Relaxed point defects in ZnIn2SnP4 (I-4)

Each is one defect in a periodic cell, named by the atoms that it adds and removes. Nearby atoms may have rearranged, and its site needn't be the most stable one. Unless it was free, the lattice is the bulk crystal's, which may come from another functional.

One interstitial Sn atom (In12P24Sn7Zn6, charge +4), loosely relaxed in r2SCAN+rVV10:
49
Lattice="2.8828 -8.6483 -5.7455 2.8828 8.6483 -5.7455 8.6483 -2.8828 5.7455" pbc="T T T"
Sn 8.357 -0.032 -8.679
In 5.792 -2.896 -8.649
In 5.751 2.873 -8.629
P 4.32 -4.223 -7.064
P 7.237 -1.531 -7.086
P 4.261 1.51 -7.124
In 5.688 5.59 -5.911
In 5.83 -5.764 -5.755
Zn 8.658 -2.86 -5.778
Zn 2.929 2.881 -5.764
Zn 2.934 -2.879 -5.74
In 5.722 -0.012 -5.741
Zn 8.564 2.937 -5.653
Zn 2.922 8.51 -5.681
In 11.535 -0.023 -5.484
P 4.189 -7.231 -4.485
P 13.002 -4.256 -4.356
P 7.268 -4.189 -4.417
P 4.278 -1.549 -4.355
P 7.284 1.467 -4.396
P 4.278 4.211 -4.371
P 9.995 -1.587 -4.337
Sn 8.651 -8.673 -2.917
In 8.734 -5.492 -2.896
Sn 5.792 -2.868 -2.888
In 2.926 -0.041 -2.866
In 8.644 -0.014 -2.861
Sn 5.782 2.827 -2.925
Sn 11.551 2.849 -2.874
In 8.606 5.479 -2.949
Sn 11.555 -2.866 -2.848
P 10.154 -10.114 -1.485
P 7.154 -7.228 -1.512
P 4.476 -4.436 -1.437
P 1.355 -1.39 -1.392
P 7.159 -1.422 -1.363
P 10.206 1.339 -1.39
P 4.419 1.388 -1.393
P 7.056 4.336 -1.367
P 10.26 -4.347 -1.309
Zn 5.775 -0.017 -0.161
In 8.76 2.961 -0.156
In 8.702 -2.859 0.007
P 7.237 -4.473 1.3
P 4.281 -1.392 1.344
P 10.26 -1.395 1.34
P 10.203 -7.078 1.371
P 7.263 1.376 1.402
Sn 8.95 0.016 2.866

One interstitial Sn atom (In12P24Sn7Zn6, charge +2), loosely relaxed in r2SCAN+rVV10:
49
Lattice="2.8828 -8.6483 -5.7455 2.8828 8.6483 -5.7455 8.6483 -2.8828 5.7455" pbc="T T T"
In 5.99 -2.68 -8.358
P 4.37 1.409 -7.223
P 4.213 -4.307 -7.146
P 7.456 -1.308 -6.965
Zn 3.045 2.712 -5.937
In 5.768 -5.779 -5.761
Zn 2.893 -2.887 -5.763
In 11.457 0.014 -5.688
Zn 2.895 8.57 -5.7
Zn 8.633 -2.85 -5.638
In 5.783 0.041 -5.646
P 4.273 -7.316 -4.405
P 13.027 -4.315 -4.351
P 7.247 -4.245 -4.372
P 4.274 -1.548 -4.384
P 4.281 4.26 -4.384
P 10.027 -1.535 -4.296
P 7.303 1.57 -4.336
Sn 5.83 -8.573 -2.899
In 2.942 -5.744 -2.933
In 8.67 -5.739 -2.879
Sn 5.764 -2.891 -2.867
Sn 11.533 -2.923 -2.868
In 2.913 -0.032 -2.866
Sn 5.723 2.844 -2.897
In 8.603 -0.034 -2.839
P 6.928 4.539 -1.507
P 7.154 -7.11 -1.374
P 4.411 -4.389 -1.374
P 10.189 -4.382 -1.362
P 1.342 -1.376 -1.396
P 4.414 1.376 -1.376
P 10.166 1.421 -1.416
P 7.093 -1.394 -1.35
P 9.995 -10.323 -1.213
In 8.432 3.088 -0.237
In 2.893 -2.85 -0.062
Zn 5.772 -5.757 -0.019
In 8.635 -2.898 -0.031
Zn 5.776 0.019 -0.004
P 10.165 -7.133 1.341
P 4.369 -1.32 1.333
P 7.149 -4.418 1.358
P 10.115 -1.384 1.409
P 7.168 1.357 1.378
Sn 10.166 1.428 1.381
Sn 8.686 -5.751 2.819
In 5.722 -2.887 2.774
Sn 8.431 -0.217 3.065

One interstitial Sn atom (In12P24Sn7Zn6, charge +3, atomic moments summing to 0.6 μB), relaxed in r2SCAN+rVV10:
49
Lattice="2.8828 -8.6483 -5.7455 2.8828 8.6483 -5.7455 8.6483 -2.8828 5.7455" pbc="T T T"
Sn 8.396 -0.023 -8.669
In 5.79 -2.901 -8.646
P 4.311 -4.243 -7.081
P 7.248 -1.527 -7.091
P 4.27 1.503 -7.127
In 5.682 5.631 -5.881
In 5.822 -5.774 -5.751
Zn 2.927 -2.89 -5.756
Zn 8.665 -2.863 -5.779
Zn 2.926 2.876 -5.779
In 5.737 -0.011 -5.732
Zn 8.588 2.901 -5.701
Zn 2.908 8.551 -5.709
In 11.54 -0.016 -5.501
P 4.204 -7.246 -4.465
P 7.265 -4.191 -4.417
P 13.029 -4.245 -4.357
P 4.275 -1.556 -4.367
P 7.28 1.485 -4.386
P 4.267 4.203 -4.378
P 10.004 -1.583 -4.337
Sn 8.65 -8.661 -2.882
In 2.887 -5.772 -2.877
In 8.712 -5.528 -2.896
Sn 5.781 -2.876 -2.885
Sn 11.564 -2.874 -2.855
In 2.92 -0.049 -2.873
In 8.645 -0.011 -2.866
Sn 5.773 2.838 -2.913
In 8.615 5.515 -2.948
P 10.193 -10.158 -1.434
P 7.107 -7.176 -1.437
P 4.457 -4.417 -1.412
P 1.342 -1.385 -1.396
P 7.155 -1.419 -1.376
P 10.211 1.349 -1.402
P 4.413 1.379 -1.397
P 7.075 4.34 -1.368
P 10.248 -4.354 -1.325
Zn 5.788 -0.008 -0.141
In 8.764 2.951 -0.124
In 8.686 -2.869 0.003
P 7.214 -4.475 1.299
P 4.283 -1.408 1.317
P 10.255 -1.402 1.329
P 10.209 -7.084 1.378
P 7.271 1.387 1.357
Sn 8.668 -5.791 2.859
Sn 8.919 -0.006 2.855

One interstitial Sn atom (In12P24Sn7Zn6, charge +1, atomic moments summing to 0.6 μB), relaxed in r2SCAN+rVV10:
49
Lattice="2.8828 -8.6483 -5.7455 2.8828 8.6483 -5.7455 8.6483 -2.8828 5.7455" pbc="T T T"
In 6.002 -2.738 -8.322
P 4.17 -4.367 -7.174
P 4.344 1.469 -7.199
P 7.461 -1.293 -6.969
Zn 2.998 2.777 -5.896
In 5.769 -5.791 -5.792
In 11.464 -0.007 -5.679
In 5.781 0.068 -5.669
Zn 8.644 -2.837 -5.644
Zn 2.949 8.486 -5.637
P 4.294 -7.321 -4.396
P 7.246 -4.246 -4.395
P 4.282 -1.546 -4.413
P 4.258 4.278 -4.382
P 13.037 -4.353 -4.288
P 10.007 -1.514 -4.272
P 7.312 1.581 -4.348
Sn 5.857 -8.572 -2.896
In 2.945 -5.744 -2.935
In 8.705 -5.716 -2.92
Sn 5.772 -2.883 -2.889
Sn 11.555 -2.89 -2.873
In 2.914 -0.036 -2.897
Sn 5.709 2.857 -2.936
In 8.604 0.003 -2.819
P 6.895 4.559 -1.559
P 7.205 -7.102 -1.391
P 4.431 -4.386 -1.386
P 10.203 -4.364 -1.38
P 1.371 -1.4 -1.407
P 7.098 -1.393 -1.353
P 4.417 1.371 -1.412
P 10.158 1.45 -1.393
P 9.892 -10.528 -1.032
In 8.459 3.175 -0.284
Zn 11.554 -5.776 -0.058
Zn 5.806 -5.754 -0.033
In 2.917 -2.864 -0.037
In 8.669 -2.877 -0.032
Zn 5.817 0.075 -0.026
P 10.181 -7.132 1.323
P 7.171 -4.404 1.349
P 4.408 -1.285 1.313
P 7.208 1.459 1.303
P 10.142 -1.378 1.404
Sn 9.98 1.416 1.513
Sn 8.684 -5.771 2.814
In 5.719 -2.888 2.766
Sn 8.269 -0.392 3.121

One interstitial In atom (In13P24Sn6Zn6, charge +3), loosely relaxed in r2SCAN+rVV10:
49
Lattice="2.8828 -8.6483 -5.7455 2.8828 8.6483 -5.7455 8.6483 -2.8828 5.7455" pbc="T T T"
In 5.991 -2.898 -8.587
P 4.254 -4.352 -7.121
P 7.324 -1.449 -7.059
P 4.283 1.59 -7.068
Zn 8.624 2.886 -5.753
In 5.827 -5.858 -5.65
Zn 2.895 -2.878 -5.652
Zn 8.663 -2.872 -5.741
In 5.76 0.032 -5.729
P 7.24 -4.185 -4.408
P 4.291 -1.517 -4.379
P 10.001 -1.475 -4.414
P 7.255 1.554 -4.38
P 4.294 4.23 -4.417
P 4.232 -7.314 -4.343
P 13 -4.22 -4.321
Sn 5.771 -8.657 -2.876
In 11.529 -5.774 -2.933
In 2.909 -5.715 -2.866
Sn 5.758 -2.861 -2.868
Sn 11.527 -2.627 -2.855
In 2.89 -0.047 -2.867
In 8.627 0.032 -2.909
Sn 5.745 2.868 -2.901
In 8.62 5.733 -2.903
In 8.439 -5.74 -2.85
P 4.443 -4.367 -1.378
P 10.171 -4.297 -1.378
P 1.368 -1.417 -1.374
P 7.135 -1.358 -1.395
P 4.397 1.387 -1.395
P 10.213 1.351 -1.423
P 7.051 4.405 -1.406
P 10.12 -10.243 -1.325
P 7.083 -7.174 -1.333
In 8.65 2.886 -0.261
Zn 0.087 0 -0.056
Zn 5.697 -0.045 -0.083
In 8.664 -8.633 -0.013
In 2.925 -2.881 -0.015
Zn 11.513 0.03 0.016
In 8.532 -2.839 0.075
P 10.197 -1.416 1.332
P 10.152 -7.128 1.359
P 7.128 -4.452 1.377
P 4.395 -1.342 1.376
P 7.173 1.317 1.411
Sn 8.674 -5.768 2.849
Sn 8.662 -0.255 2.894

One interstitial In atom (In13P24Sn6Zn6, charge +1), loosely relaxed in r2SCAN+rVV10:
49
Lattice="2.8828 -8.6483 -5.7455 2.8828 8.6483 -5.7455 8.6483 -2.8828 5.7455" pbc="T T T"
In 5.968 -2.715 -8.354
P 4.207 -4.329 -7.175
P 4.344 1.438 -7.212
P 7.449 -1.312 -6.971
Zn 2.999 2.745 -5.908
In 5.755 -5.793 -5.785
Zn 8.628 -2.856 -5.654
In 5.771 0.043 -5.671
In 11.45 -0.018 -5.697
Zn 2.879 8.523 -5.7
P 4.267 -7.339 -4.426
P 7.243 -4.264 -4.39
P 4.269 -1.56 -4.404
P 4.252 4.263 -4.383
P 13.019 -4.342 -4.333
P 10.009 -1.545 -4.292
P 7.29 1.562 -4.349
In 2.931 -5.764 -2.957
Sn 5.822 -8.593 -2.909
In 8.679 -5.763 -2.906
Sn 5.76 -2.903 -2.888
Sn 11.545 -2.918 -2.876
In 2.881 -0.049 -2.894
Sn 5.707 2.854 -2.927
In 8.599 -0.023 -2.842
P 6.911 4.536 -1.532
P 7.157 -7.128 -1.389
P 4.403 -4.402 -1.397
P 10.191 -4.392 -1.383
P 1.329 -1.411 -1.412
P 7.09 -1.41 -1.365
P 4.402 1.364 -1.41
P 10.148 1.418 -1.41
P 9.969 -10.376 -1.199
In 8.43 3.095 -0.242
In 2.879 -2.882 -0.057
Zn 5.769 -5.77 -0.036
Zn 11.546 -5.796 -0.045
In 8.644 -2.909 -0.036
Zn 5.773 0.022 -0.032
P 10.157 -7.143 1.318
P 7.139 -4.422 1.34
P 4.368 -1.325 1.307
P 7.177 1.356 1.344
P 10.121 -1.389 1.378
In 10.097 1.445 1.408
Sn 8.653 -5.787 2.803
In 5.707 -2.895 2.761
Sn 8.415 -0.258 3.047

One interstitial In atom (In13P24Sn6Zn6, charge +2, atomic moments summing to 0.6 μB), relaxed in r2SCAN+rVV10:
49
Lattice="2.8828 -8.6483 -5.7455 2.8828 8.6483 -5.7455 8.6483 -2.8828 5.7455" pbc="T T T"
In 5.963 -2.893 -8.588
Sn 8.653 -0.015 -8.61
P 4.29 -4.357 -7.087
P 7.326 -1.465 -7.056
P 4.276 1.584 -7.072
In 5.824 -5.866 -5.663
Zn 2.897 -2.88 -5.669
Zn 8.66 -2.887 -5.73
In 5.761 0.027 -5.735
Zn 8.631 2.891 -5.746
P 7.245 -4.207 -4.396
P 13.038 -4.197 -4.367
P 4.287 -1.517 -4.38
P 10.002 -1.48 -4.409
P 7.259 1.55 -4.379
P 4.291 4.229 -4.407
P 4.249 -7.324 -4.338
In 8.469 -5.752 -2.857
In 11.537 -5.77 -2.928
In 2.912 -5.73 -2.87
Sn 5.765 -2.866 -2.878
Sn 11.528 -2.664 -2.857
In 2.887 -0.032 -2.881
In 8.626 0.023 -2.9
Sn 5.743 2.862 -2.896
In 8.62 5.744 -2.892
P 4.442 -4.368 -1.381
P 10.14 -4.294 -1.351
P 1.371 -1.407 -1.381
P 7.114 -1.355 -1.391
P 4.402 1.371 -1.391
P 10.209 1.361 -1.425
P 7.053 4.404 -1.409
P 10.133 -10.222 -1.333
P 7.086 -7.17 -1.336
In 8.647 2.891 -0.233
Zn 0.08 0.01 -0.052
Zn 5.701 -0.045 -0.063
In 8.662 -8.634 -0.01
In 2.916 -2.884 -0.018
Zn 11.511 0.031 0.016
In 8.54 -2.831 0.055
P 10.179 -1.4 1.336
P 10.156 -7.127 1.364
P 7.126 -4.435 1.383
P 4.383 -1.349 1.376
P 7.14 1.311 1.361
Sn 8.67 -5.761 2.847
Sn 8.657 -0.206 2.886

P in place of one Zn atom (In12P25Sn6Zn5, charge +3), relaxed in r2SCAN+rVV10:
48
Lattice="2.8828 -8.6483 -5.7455 2.8828 8.6483 -5.7455 8.6483 -2.8828 5.7455" pbc="T T T"
In 5.853 -2.89 -8.621
Sn 8.648 -0.076 -8.598
In 5.672 2.917 -8.611
P 4.231 -4.205 -7.14
P 7.27 -1.497 -7.079
P 4.238 1.499 -7.104
In 5.777 -5.725 -5.845
Zn 2.889 2.889 -5.752
Zn 8.622 2.87 -5.762
Zn 8.604 -2.926 -5.737
In 5.733 -0.003 -5.703
In 11.461 0.036 -5.66
In 5.824 5.739 -5.656
P 4.186 -7.346 -4.454
P 13.11 -4.164 -4.458
P 7.217 -4.266 -4.362
P 9.981 -1.55 -4.388
P 7.265 1.523 -4.383
P 4.274 4.213 -4.376
P 4.218 -1.536 -4.338
In 8.647 -5.763 -2.89
Sn 5.752 -2.877 -2.874
Sn 11.516 -2.801 -2.879
In 8.61 -0.013 -2.878
In 2.918 0.081 -2.876
Sn 5.783 2.86 -2.88
Sn 11.439 2.889 -2.883
In 8.644 5.669 -2.864
P 7.102 -7.148 -1.41
P 4.39 -4.389 -1.404
P 10.207 -4.382 -1.433
P 7.11 -1.395 -1.37
P 10.177 1.35 -1.385
P 10.244 -10.201 -1.286
P 1.299 -1.303 -1.286
P 4.441 1.382 -1.346
P 7.097 4.366 -1.349
In 8.675 -2.88 -0.052
In 8.642 2.839 -0.067
Zn 11.52 -5.726 -0.014
Zn 5.814 0.004 0.008
P 7.151 -4.4 1.322
P 10.164 -1.363 1.347
P 10.13 -7.055 1.37
P 4.45 -1.344 1.412
P 7.179 1.343 1.407
Sn 8.741 0.01 2.852
P 8.649 -2.876 5.738

P in place of one In atom (In11P25Sn6Zn6, charge +1, atomic moments summing to 0.5 μB), loosely relaxed in r2SCAN+rVV10:
48
Lattice="2.8828 -8.6483 -5.7455 2.8828 8.6483 -5.7455 8.6483 -2.8828 5.7455" pbc="T T T"
In 5.743 -2.854 -8.562
Sn 8.633 0.022 -8.57
P 4.238 -4.286 -7.105
P 7.234 -1.419 -6.959
P 4.313 1.469 -7.003
Zn 2.939 -2.836 -5.771
P 5.761 -0.008 -5.78
Zn 8.601 2.845 -5.801
In 5.761 -5.78 -5.729
Zn 8.679 -2.902 -5.705
P 4.428 -1.402 -4.49
P 7.11 1.379 -4.525
P 4.255 -7.305 -4.351
P 7.279 -4.254 -4.368
P 13.046 -4.234 -4.372
P 10.085 -1.529 -4.364
P 4.233 4.278 -4.361
In 2.902 -5.76 -2.851
In 8.666 -5.778 -2.87
Sn 5.807 -2.866 -2.892
In 2.9 0.028 -2.92
In 8.619 -0.045 -2.91
Sn 5.705 2.853 -2.914
In 8.636 5.762 -2.87
Sn 11.569 -2.891 -2.836
P 10.18 -10.157 -1.377
P 7.141 -7.151 -1.353
P 10.179 -4.378 -1.366
P 4.408 -4.339 -1.386
P 1.372 -1.373 -1.414
P 7.104 -1.376 -1.355
P 4.399 1.372 -1.371
P 10.158 1.367 -1.419
P 7.097 4.348 -1.408
In 8.704 -8.628 0.01
In 2.868 -2.862 -0.003
In 8.605 -2.921 0.004
Zn 0.018 -0.002 -0.017
Zn 5.739 0 0.023
Zn 11.499 0.014 0.023
In 8.647 2.873 -0.006
P 10.207 -7.079 1.386
P 7.083 -4.463 1.372
P 10.114 -1.368 1.354
P 4.344 -1.348 1.407
P 7.148 1.344 1.371
Sn 8.645 -5.765 2.858
Sn 8.642 -0.009 2.871

Zn in place of one P atom (In12P23Sn6Zn7, charge +1), loosely relaxed in r2SCAN+rVV10:
48
Lattice="2.8828 -8.6483 -5.7455 2.8828 8.6483 -5.7455 8.6483 -2.8828 5.7455" pbc="T T T"
In 5.864 -2.829 -8.632
Sn 8.563 -0.016 -8.408
In 5.687 3.001 -8.443
P 4.201 -4.153 -7.253
P 4.278 1.447 -7.066
P 7.334 -1.623 -6.959
In 5.579 -5.764 -5.913
In 5.807 -0.062 -5.678
In 11.513 -0.06 -5.674
Zn 2.925 2.905 -5.727
Zn 8.693 2.866 -5.708
Zn 8.64 -3.046 -5.631
Zn 4.243 -7.438 -4.417
P 7.154 -4.389 -4.364
P 13.174 -4.105 -4.379
P 4.247 -1.567 -4.37
P 7.293 1.522 -4.352
P 4.312 4.244 -4.369
P 10.009 -1.595 -4.323
In 8.62 -5.831 -2.868
Sn 5.773 -2.9 -2.887
Sn 11.552 -2.893 -2.853
In 2.915 0.028 -2.923
Sn 5.802 2.887 -2.857
In 8.655 -0.005 -2.841
P 10.114 -10.033 -1.51
P 10.152 -4.391 -1.399
P 1.412 -1.382 -1.415
P 7.085 -1.372 -1.367
P 4.394 1.411 -1.395
P 10.234 1.383 -1.379
P 7.163 4.4 -1.367
P 7.164 -7.184 -1.28
P 4.458 -4.367 -1.319
Zn 11.514 -5.757 -0.035
In 8.647 -2.863 -0.032
In 2.907 -2.839 0.049
Zn 5.736 0.037 -0.011
In 8.746 2.942 -0.022
P 10.163 -1.341 1.332
P 7.166 1.421 1.29
P 10.19 -7.153 1.352
P 7.17 -4.389 1.372
P 4.326 -1.246 1.404
In 5.718 -2.851 2.812
Sn 8.656 0.072 2.767
Sn 8.669 -5.765 2.852
Zn 8.475 -2.92 5.376

Zn in place of one P atom (In12P23Sn6Zn7, charge +3), relaxed in r2SCAN+rVV10:
48
Lattice="2.8828 -8.6483 -5.7455 2.8828 8.6483 -5.7455 8.6483 -2.8828 5.7455" pbc="T T T"
Zn 6.096 0.434 -9.263
In 5.817 -2.948 -8.57
Sn 8.65 -0.022 -8.57
In 5.66 3.087 -8.512
P 4.185 -4.268 -7.109
P 7.326 -1.547 -7.063
P 4.297 1.439 -7.132
In 5.975 -5.543 -5.95
Zn 8.687 -2.948 -5.687
Zn 2.884 -2.849 -5.733
In 5.808 -0.048 -5.666
In 11.48 -0.023 -5.735
Zn 2.931 2.895 -5.731
Zn 8.651 2.876 -5.732
In 5.763 5.77 -5.706
P 4.253 -1.539 -4.355
P 10.003 -1.531 -4.355
P 7.292 1.528 -4.357
P 4.298 4.217 -4.354
P 7.269 -4.234 -4.288
P 13.099 -4.17 -4.278
In 2.888 0.023 -2.899
Sn 5.81 2.874 -2.865
In 8.672 -5.801 -2.842
Sn 11.444 -2.872 -2.836
Sn 5.755 -2.838 -2.842
In 8.639 0.004 -2.839
P 10.137 -10.074 -1.437
P 7.1 -7.145 -1.365
P 1.396 -1.415 -1.413
P 4.427 1.361 -1.37
P 10.242 1.363 -1.382
P 7.15 4.393 -1.356
P 4.435 -4.363 -1.344
P 10.16 -4.39 -1.345
P 7.116 -1.366 -1.342
Zn 11.264 5.544 -0.373
In 8.686 2.849 -0.062
In 8.633 -2.877 0.003
Zn 5.797 0.026 0.022
P 10.134 -7.116 1.301
P 10.183 -1.361 1.329
P 4.362 -1.297 1.35
P 7.132 -4.4 1.364
P 7.188 1.389 1.369
Sn 8.634 -5.763 2.841
In 5.73 -2.867 2.842
Sn 8.688 -0.007 2.807

Zn in place of one P atom (In12P23Sn6Zn7, charge -1), loosely relaxed in r2SCAN+rVV10:
48
Lattice="2.8828 -8.6483 -5.7455 2.8828 8.6483 -5.7455 8.6483 -2.8828 5.7455" pbc="T T T"
In 5.861 -2.834 -8.586
In 5.605 2.766 -8.594
P 4.265 -4.212 -7.177
P 7.377 -1.528 -7.036
P 4.161 1.472 -6.953
In 5.667 -5.949 -5.893
Zn 2.886 -2.914 -5.753
Zn 8.624 -2.967 -5.668
In 5.811 -0.033 -5.721
In 11.53 0.04 -5.651
Zn 2.846 2.928 -5.667
P 7.181 -4.371 -4.415
P 4.276 -1.563 -4.383
P 7.338 1.523 -4.392
P 4.307 4.258 -4.362
Zn 4.165 -7.274 -4.345
P 13.132 -4.136 -4.345
P 10.05 -1.575 -4.332
Sn 5.742 -8.599 -2.86
In 8.616 -5.808 -2.886
Sn 5.742 -2.972 -2.897
In 2.934 0.021 -2.914
In 8.668 -0.015 -2.854
Sn 5.855 2.896 -2.907
Sn 11.552 -2.879 -2.804
P 4.509 1.388 -1.465
P 10.101 -10.029 -1.44
P 4.356 -4.428 -1.391
P 10.17 -4.425 -1.388
P 7.115 -1.436 -1.407
P 1.394 -1.333 -1.375
P 10.198 1.415 -1.363
P 7.16 4.411 -1.363
P 7.161 -7.175 -1.328
Zn 5.792 -5.751 -0.045
In 2.93 -2.858 0.009
In 8.66 -2.898 -0.016
Zn 5.789 -0.02 -0.043
In 8.71 2.946 0.015
P 7.162 1.39 1.312
P 10.136 -7.067 1.441
P 7.128 -4.384 1.368
P 4.399 -1.314 1.368
P 10.114 -1.342 1.391
In 5.739 -2.837 2.83
Sn 8.646 0.075 2.843
Sn 8.64 -5.706 2.873
Zn 8.479 -2.873 5.497

Zn in place of one P atom (In12P23Sn6Zn7, charge -3), loosely relaxed in r2SCAN+rVV10:
48
Lattice="2.8828 -8.6483 -5.7455 2.8828 8.6483 -5.7455 8.6483 -2.8828 5.7455" pbc="T T T"
In 5.799 -2.848 -8.619
P 4.269 -4.21 -7.131
P 7.345 -1.527 -7.089
P 4.228 1.52 -7.076
In 5.787 -0.017 -5.77
Zn 2.898 -2.866 -5.734
Zn 8.683 -2.887 -5.721
In 5.693 -5.791 -5.612
Zn 4.148 -7.402 -4.527
P 12.99 -4.268 -4.396
P 10.09 -1.527 -4.369
P 7.319 1.527 -4.416
P 4.278 4.246 -4.388
P 7.317 -4.204 -4.349
P 4.274 -1.5 -4.332
Sn 5.679 -8.564 -2.957
In 2.99 -5.855 -2.968
Sn 5.782 -2.894 -2.854
Sn 11.57 -2.877 -2.852
In 8.681 0.001 -2.891
Sn 5.797 2.863 -2.909
In 8.612 -5.783 -2.829
In 2.886 0.036 -2.801
P 10.132 -10.179 -1.433
P 4.395 -4.353 -1.357
P 10.181 -4.367 -1.364
P 1.292 -1.363 -1.373
P 7.137 -1.357 -1.372
P 10.183 1.404 -1.38
P 4.432 1.461 -1.367
P 7.139 4.373 -1.39
P 7.142 -7.208 -1.338
Zn 5.803 -5.755 -0.063
Zn 11.406 5.715 -0.071
In 8.722 -8.636 0.007
In 8.653 -2.868 0.015
In 2.88 -2.831 -0.013
Zn 5.713 -0.018 -0.011
Zn 11.512 -0.001 0.018
In 8.6 2.844 0.027
P 7.148 -4.424 1.348
P 10.178 -7.109 1.383
P 4.372 -1.369 1.382
P 10.135 -1.332 1.41
P 7.098 1.318 1.398
Sn 8.686 -5.768 2.824
In 5.748 -2.882 2.807
Sn 8.642 0.026 2.921

Zn in place of one P atom (In12P23Sn6Zn7, charge +2, atomic moments summing to 0.6 μB), relaxed in r2SCAN+rVV10:
48
Lattice="2.8828 -8.6483 -5.7455 2.8828 8.6483 -5.7455 8.6483 -2.8828 5.7455" pbc="T T T"
In 5.838 -2.876 -8.616
Sn 8.663 -0.086 -8.48
In 5.633 3.065 -8.478
P 4.19 -4.198 -7.193
P 4.282 1.466 -7.1
P 7.318 -1.581 -7.015
In 5.718 -5.68 -5.869
Zn 8.673 -2.987 -5.672
In 5.805 -0.031 -5.694
In 11.504 -0.035 -5.702
Zn 2.923 2.903 -5.739
Zn 8.66 2.864 -5.726
In 5.78 5.778 -5.698
Zn 4.181 -7.417 -4.397
P 4.256 -1.539 -4.374
P 4.3 4.227 -4.36
P 7.211 -4.304 -4.341
P 13.115 -4.172 -4.344
P 10.014 -1.559 -4.343
P 7.282 1.529 -4.349
In 8.653 -5.805 -2.861
Sn 5.767 -2.861 -2.876
Sn 11.536 -2.872 -2.863
In 2.903 0.031 -2.916
In 8.652 0.004 -2.848
Sn 5.792 2.881 -2.848
P 10.14 -10.061 -1.457
P 4.445 -4.37 -1.353
P 10.169 -4.372 -1.394
P 1.413 -1.387 -1.404
P 7.104 -1.365 -1.364
P 4.39 1.387 -1.364
P 10.225 1.38 -1.378
P 7.155 4.385 -1.357
P 7.133 -7.163 -1.335
Zn 11.292 5.605 -0.332
Zn 11.525 -5.73 -0.026
In 8.649 -2.864 -0.027
Zn 5.765 0.026 -0.003
In 8.714 2.898 -0.011
P 10.152 -7.102 1.319
P 7.161 -4.4 1.349
P 10.169 -1.345 1.331
P 7.163 1.394 1.33
P 4.384 -1.312 1.377
In 5.75 -2.895 2.843
Sn 8.667 0.033 2.789
Sn 8.643 -5.753 2.861

Zn in place of one P atom (In12P23Sn6Zn7, charge -2, atomic moments summing to 0.5 μB), loosely relaxed in r2SCAN+rVV10:
48
Lattice="2.8828 -8.6483 -5.7455 2.8828 8.6483 -5.7455 8.6483 -2.8828 5.7455" pbc="T T T"
In 5.713 2.754 -8.688
In 5.829 -2.841 -8.607
P 4.273 -4.2 -7.146
P 7.363 -1.532 -7.065
P 4.193 1.493 -7.021
In 5.8 -0.028 -5.75
In 5.71 -5.839 -5.737
Zn 2.899 -2.876 -5.737
Zn 8.674 -2.913 -5.695
Zn 2.858 2.904 -5.699
Zn 4.171 -7.34 -4.476
P 7.274 -4.264 -4.377
P 13.028 -4.23 -4.366
P 10.081 -1.542 -4.352
P 7.329 1.524 -4.41
P 4.295 4.252 -4.377
P 4.277 -1.521 -4.347
Sn 5.701 -8.592 -2.925
In 8.616 -5.791 -2.851
Sn 5.767 -2.93 -2.877
In 8.674 -0.007 -2.878
Sn 5.827 2.877 -2.913
Sn 11.552 -2.887 -2.824
In 2.909 0.035 -2.842
P 10.123 -10.105 -1.427
P 4.372 -4.413 -1.405
P 10.169 -4.392 -1.363
P 7.128 -1.394 -1.387
P 1.338 -1.346 -1.362
P 4.477 1.432 -1.407
P 10.188 1.404 -1.373
P 7.149 4.389 -1.378
P 7.143 -7.198 -1.35
Zn 5.795 -5.758 -0.062
Zn 11.361 5.742 -0.117
In 8.687 -8.61 0.045
In 2.912 -2.863 -0.018
In 8.654 -2.874 0.009
Zn 5.753 -0.02 -0.02
In 8.639 2.877 0.019
P 10.154 -7.071 1.412
P 7.133 -4.404 1.355
P 4.387 -1.356 1.367
P 10.127 -1.333 1.407
P 7.128 1.346 1.369
In 5.747 -2.861 2.824
Sn 8.654 -5.729 2.856
Sn 8.653 0.055 2.895

Zn in place of one Sn atom (In12P24Sn5Zn7, charge -2), relaxed in r2SCAN+rVV10:
48
Lattice="2.8828 -8.6483 -5.7455 2.8828 8.6483 -5.7455 8.6483 -2.8828 5.7455" pbc="T T T"
In 5.809 -2.933 -8.662
Sn 8.649 -0.022 -8.623
In 5.77 2.878 -8.602
P 4.245 -4.271 -7.113
P 7.281 -1.498 -7.115
P 4.231 1.505 -7.092
In 5.819 -5.819 -5.802
Zn 8.694 -2.91 -5.794
Zn 2.89 -2.879 -5.746
In 5.822 0.048 -5.696
In 11.53 -0.015 -5.744
Zn 8.616 2.828 -5.712
Zn 2.91 2.95 -5.707
In 5.709 5.716 -5.688
Zn 2.88 8.642 -5.743
P 4.274 -7.289 -4.373
P 13.026 -4.252 -4.37
P 7.262 -4.231 -4.39
P 4.268 -1.517 -4.372
P 10.018 -1.531 -4.362
P 7.196 1.613 -4.298
P 4.335 4.152 -4.288
In 8.648 -5.768 -2.895
Sn 5.764 -2.886 -2.875
Sn 11.547 -2.872 -2.875
In 8.603 0.056 -2.918
Zn 5.767 2.879 -2.882
Sn 11.521 2.89 -2.863
In 2.937 0.043 -2.821
In 8.585 5.711 -2.828
P 4.502 1.458 -1.453
P 7.026 4.301 -1.45
P 10.172 -10.156 -1.388
P 7.124 -7.153 -1.378
P 4.412 -4.377 -1.358
P 10.175 -4.374 -1.38
P 1.368 -1.383 -1.372
P 7.116 -1.377 -1.374
P 10.163 1.386 -1.371
In 8.598 2.933 -0.056
In 8.641 -2.873 0.009
Zn 5.705 0.027 -0.034
P 10.146 -7.118 1.378
P 7.139 -4.415 1.372
P 4.385 -1.369 1.368
P 10.16 -1.353 1.375
P 7.151 1.345 1.356
Sn 8.652 0.002 2.865
